Relaxed crystal structures

Ca2FeSbO6 (P21/c), relaxed in r2SCAN:
{"group": "P2_1/n", "cell": {"a": 5.427, "b": 5.558, "c": 7.731, "beta": 89.81}, "sites": [["Ca", "4e", 0.9878, 0.0496, 0.2495], ["Fe", "2c", 0, 0.5, 0], ["Sb", "2b", 0.5, 0, 0], ["O", "4e", 0.0894, 0.4729, 0.2518], ["O", "4e", 0.7005, 0.292, 0.0474], ["O", "4e", 0.7059, 0.2968, 0.4536]]}

LaFeSbO6 (P1), relaxed in r2SCAN:
{"group": "P1", "cell": {"a": 5.143, "b": 7.187, "c": 7.333, "alpha": 91.59, "beta": 109.97, "gamma": 109.51}, "sites": [["La", "1a", 0, 0, 0], ["La", "1a", 0.0396, 0.5407, 0.5397], ["Fe", "1a", 0.6646, 0.4346, 0.9384], ["Fe", "1a", 0.7116, 0.9421, 0.4342], ["Sb", "1a", 0.3314, 0.6012, 0.1145], ["Sb", "1a", 0.3627, 0.1089, 0.5887], ["O", "1a", 0.0136, 0.4792, 0.2074], ["O", "1a", 0.015, 0.0465, 0.3365], ["O", "1a", 0.0252, 0.9703, 0.6716], ["O", "1a", 0.3733, 0.3433, 0.0494], ["O", "1a", 0.3937, 0.3823, 0.6451], ["O", "1a", 0.4017, 0.887, 0.1754], ["O", "1a", 0.4333, 0.8579, 0.5652], ["O", "1a", 0.6111, 0.6737, 0.9691], ["O", "1a", 0.6479, 0.1795, 0.8736], ["O", "1a", 0.661, 0.6776, 0.3743], ["O", "1a", 0.6833, 0.1878, 0.4803], ["O", "1a", 0.9955, 0.5749, 0.8666]]}

Fe2SbO6 (P42nm), relaxed in r2SCAN:
{"group": "P4_2nm", "cell": {"a": 4.513, "c": 9.046}, "sites": [["Sb", "2a", 0, 0, 0], ["Fe", "2a", 0, 0, 0.3349], ["Fe", "2a", 0, 0, 0.6679], ["O", "4c", 0.3092, 0.3092, 0.0045], ["O", "4c", 0.3092, 0.3092, 0.3253], ["O", "4c", 0.2923, 0.2923, 0.6657]]}

Fe2SbO6 (P-421m), relaxed in r2SCAN:
{"group": "P-42_1m", "cell": {"a": 4.627, "c": 8.965}, "sites": [["Fe", "2c", 0, 0.5, 0.0839], ["Fe", "2c", 0, 0.5, 0.4169], ["Sb", "2c", 0, 0.5, 0.7532], ["O", "4e", 0.188, 0.688, 0.9275], ["O", "4e", 0.1912, 0.6912, 0.2379], ["O", "4e", 0.1969, 0.6969, 0.5889]]}

Li3Fe3Sb2O12 (P1), relaxed in r2SCAN:
{"group": "P1", "cell": {"a": 5.021, "b": 5.033, "c": 9.598, "alpha": 80.7, "beta": 79.46, "gamma": 60.73}, "sites": [["Li", "1a", 0, 0, 0], ["Li", "1a", 0.1064, 0.0615, 0.6362], ["Li", "1a", 0.5737, 0.4804, 0.1316], ["Fe", "1a", 0.3768, 0.3695, 0.8225], ["Fe", "1a", 0.4683, 0.4058, 0.5326], ["Fe", "1a", 0.8624, 0.77, 0.3233], ["Sb", "1a", 0.1954, 0.1147, 0.3114], ["Sb", "1a", 0.7237, 0.7054, 0.8028], ["O", "1a", 0.0352, 0.6562, 0.9174], ["O", "1a", 0.1134, 0.4116, 0.6917], ["O", "1a", 0.1368, 0.7767, 0.4358], ["O", "1a", 0.1821, 0.4908, 0.2139], ["O", "1a", 0.38, 0.0315, 0.9165], ["O", "1a", 0.4448, 0.6683, 0.6911], ["O", "1a", 0.4938, 0.0795, 0.4372], ["O", "1a", 0.5844, 0.8167, 0.214], ["O", "1a", 0.6468, 0.3939, 0.9293], ["O", "1a", 0.7091, 0.0847, 0.6918], ["O", "1a", 0.8428, 0.4264, 0.4352], ["O", "1a", 0.9192, 0.0869, 0.2037]]}

Li3Fe3Sb2O12 (P1), relaxed in r2SCAN:
{"group": "P1", "cell": {"a": 8.438, "b": 5.013, "c": 4.89, "alpha": 89.7, "beta": 89.7, "gamma": 90.17}, "sites": [["Li", "1a", 0, 0.14, 0.61], ["Li", "1a", 0.5575, 0.7652, 0.0576], ["Li", "1a", 0.6942, 0.7672, 0.5567], ["Fe", "1a", 0.1853, 0.2727, 0.0652], ["Fe", "1a", 0.2863, 0.7621, 0.5579], ["Fe", "1a", 0.9865, 0.7645, 0.0524], ["Sb", "1a", 0.7903, 0.2708, 0.0537], ["Sb", "1a", 0.4794, 0.2644, 0.5566], ["O", "1a", 0.9775, 0.0848, 0.2441], ["O", "1a", 0.4676, 0.9378, 0.7564], ["O", "1a", 0.9792, 0.4506, 0.8565], ["O", "1a", 0.4603, 0.586, 0.349], ["O", "1a", 0.1371, 0.9273, 0.8336], ["O", "1a", 0.8284, 0.952, 0.83], ["O", "1a", 0.3015, 0.096, 0.3376], ["O", "1a", 0.6404, 0.1, 0.3039], ["O", "1a", 0.1321, 0.6122, 0.2714], ["O", "1a", 0.8148, 0.6061, 0.2506], ["O", "1a", 0.3047, 0.4334, 0.7837], ["O", "1a", 0.6418, 0.4342, 0.7967]]}

Li2Fe2Sb3O12 (P2), relaxed in r2SCAN:
{"group": "P2", "cell": {"a": 5.208, "b": 8.419, "c": 4.755, "beta": 92.61}, "sites": [["Li", "1d", 0.5, 0.72, 0.5], ["Li", "1c", 0.5, 0.5933, 0], ["Fe", "1a", 0, 0.2237, 0], ["Fe", "1d", 0.5, 0.3325, 0.5], ["Sb", "1a", 0, 0.8337, 0], ["Sb", "1c", 0.5, 1.0224, 0], ["Sb", "1b", 0, 0.5146, 0.5], ["O", "2e", 0.1619, 1.0198, 0.7982], ["O", "2e", 0.3257, 0.4986, 0.3071], ["O", "2e", 0.6517, 0.1883, 0.7567], ["O", "2e", 0.6679, 0.8483, 0.7844], ["O", "2e", 0.8284, 0.3497, 0.2611], ["O", "2e", 0.8414, 0.6777, 0.2464]]}

Fe2SbO6 (P21), relaxed in r2SCAN:
{"group": "P2_1", "cell": {"a": 5.528, "b": 4.639, "c": 7.534, "beta": 95.32}, "sites": [["Sb", "2a", 0.0777, 0, 0.8268], ["Fe", "2a", 0.4344, -0.0018, 0.1687], ["Fe", "2a", 0.7386, 0.0023, 0.5011], ["O", "2a", 0.8804, 0.3014, 0.9374], ["O", "2a", 0.2713, 0.6934, 0.7244], ["O", "2a", 0.2295, 0.3147, 0.2766], ["O", "2a", 0.6256, 0.6911, 0.0672], ["O", "2a", 0.5155, 0.3129, 0.5954], ["O", "2a", 0.983, 0.6999, 0.4041]]}

Fe2SbO6 (Cm), relaxed in r2SCAN:
{"group": "Cm", "cell": {"a": 8.795, "b": 6.486, "c": 7.114, "beta": 112.13}, "sites": [["Sb", "2a", 0, 0, 0], ["Sb", "2a", 0.0029, 0, 0.5022], ["Fe", "2a", 0.338, 0, 0.3286], ["Fe", "2a", 0.6697, 0, 0.6635], ["Fe", "2a", 0.3449, 0, 0.825], ["Fe", "2a", 0.6536, 0, 0.1573], ["O", "2a", 0.896, 0, 0.2039], ["O", "2a", 0.1102, 0, 0.8004], ["O", "2a", 0.2416, 0, 0.5456], ["O", "2a", 0.4201, 0, 0.0978], ["O", "2a", 0.5639, 0, 0.8502], ["O", "2a", 0.7679, 0, 0.4691], ["O", "4b", 0.0089, 0.3073, 0.4953], ["O", "4b", 0.3267, 0.3123, 0.8211], ["O", "4b", 0.6626, 0.3016, 0.1665]]}
